Relaxed crystal structures

LuNi3 (Pm-3m), relaxed in r2SCAN:
{"group": "Pm-3m", "cell": {"a": 3.766}, "sites": [["Lu", "1a", 0, 0, 0], ["Ni", "3c", 0, 0.5, 0.5]]}

Pt3Be (Pm-3m), relaxed in r2SCAN:
{"group": "Pm-3m", "cell": {"a": 3.814}, "sites": [["Be", "1a", 0, 0, 0], ["Pt", "3c", 0, 0.5, 0.5]]}

LiPt3 (Cmmm), relaxed in r2SCAN:
{"group": "Cmmm", "cell": {"a": 5.453, "b": 7.714, "c": 2.739}, "sites": [["Li", "2a", 0, 0, 0], ["Pt", "2b", 0.5, 0, 0], ["Pt", "4f", 0.25, 0.25, 0.5]]}

LiPt3 (I4/mmm), relaxed in r2SCAN:
{"group": "I4/mmm", "cell": {"a": 3.846, "c": 7.771}, "sites": [["Li", "2a", 0, 0, 0], ["Pt", "2b", 0, 0, 0.5], ["Pt", "4d", 0, 0.5, 0.25]]}
